Relaxed structures: Cmcm FeAl6(001) on P63mc AlN(10-10)

4 cells of FeAl6(001) on 6 of AlN(10-10), with [010] along [1-210]; the film is strained by +1.2% and −2.9% in the plane and +1.3% along its normal. The learned potential PET-MAD placed the film on the substrate, for up to three pairs of terminations. DFT then relaxed up to 6 Å on each side of the interface, with the rest of the substrate held and the rest of the film rigid, and the same atoms of each slab alone.

The strained slab of Cmcm FeAl6(001) alone (72 Al and 12 Fe atoms), relaxed in r2SCAN+rVV10:
84
Lattice="6.2031 0 0 0 14.9154 0 0 0 25.6" pbc="T T F"
Al 3.896 2.068 6.686
Al 0.795 5.797 6.686
Al 3.896 9.526 6.686
Al 0.795 13.255 6.686
Al 6.122 0.692 7.872
Al 6.125 3.442 7.87
Al 3.021 4.421 7.872
Al 3.024 7.171 7.87
Al 6.122 8.149 7.872
Al 6.125 10.9 7.87
Al 3.021 11.878 7.872
Al 3.024 14.629 7.87
Fe 1.979 2.065 8.117
Fe 5.081 5.794 8.117
Fe 1.979 9.523 8.117
Fe 5.081 13.252 8.117
Al 3.961 2.068 9.307
Al 0.86 5.797 9.307
Al 3.961 9.526 9.307
Al 0.86 13.255 9.307
Al 1.753 0.756 10.17
Al 1.748 3.375 10.167
Al 4.854 4.485 10.17
Al 4.849 7.104 10.167
Al 1.753 8.214 10.17
Al 1.748 10.833 10.167
Al 4.854 11.943 10.17
Al 4.849 14.562 10.167
Al 5.741 2.066 11.06
Al 2.639 5.795 11.06
Al 5.741 9.524 11.06
Al 2.639 13.253 11.06
Al 3.557 0.704 12.371
Fe 1.504 2.06 12.374
Al 3.54 3.435 12.371
Al 0.455 4.433 12.371
Fe 4.606 5.789 12.374
Al 0.438 7.164 12.371
Al 3.557 8.162 12.371
Fe 1.504 9.518 12.374
Al 3.54 10.893 12.371
Al 0.455 11.891 12.371
Fe 4.606 13.247 12.374
Al 0.438 14.622 12.371
Al 5.728 2.057 13.674
Al 2.627 5.786 13.674
Al 5.728 9.515 13.674
Al 2.627 13.244 13.674
Al 1.769 0.763 14.556
Al 1.776 3.349 14.56
Al 4.87 4.492 14.556
Al 4.878 7.078 14.56
Al 1.769 8.22 14.556
Al 1.776 10.806 14.56
Al 4.87 11.949 14.556
Al 4.878 14.535 14.56
Al 4.014 2.05 15.548
Al 0.912 5.779 15.548
Al 4.014 9.508 15.548
Al 0.912 13.236 15.548
Fe 1.994 2.052 16.697
Al 6.152 3.429 16.739
Fe 5.096 5.781 16.697
Al 3.05 7.158 16.739
Fe 1.994 9.51 16.697
Al 6.152 10.887 16.739
Fe 5.096 13.239 16.697
Al 3.05 14.616 16.739
Al 6.158 0.67 16.775
Al 3.056 4.399 16.775
Al 6.158 8.128 16.775
Al 3.056 11.857 16.775
Al 4.02 2.056 18.25
Al 0.918 5.785 18.25
Al 4.02 9.514 18.25
Al 0.918 13.242 18.25
Al 1.707 0.748 18.923
Al 1.637 3.327 18.911
Al 4.809 4.477 18.923
Al 4.738 7.056 18.911
Al 1.707 8.206 18.923
Al 1.637 10.784 18.911
Al 4.809 11.935 18.923
Al 4.738 14.513 18.911
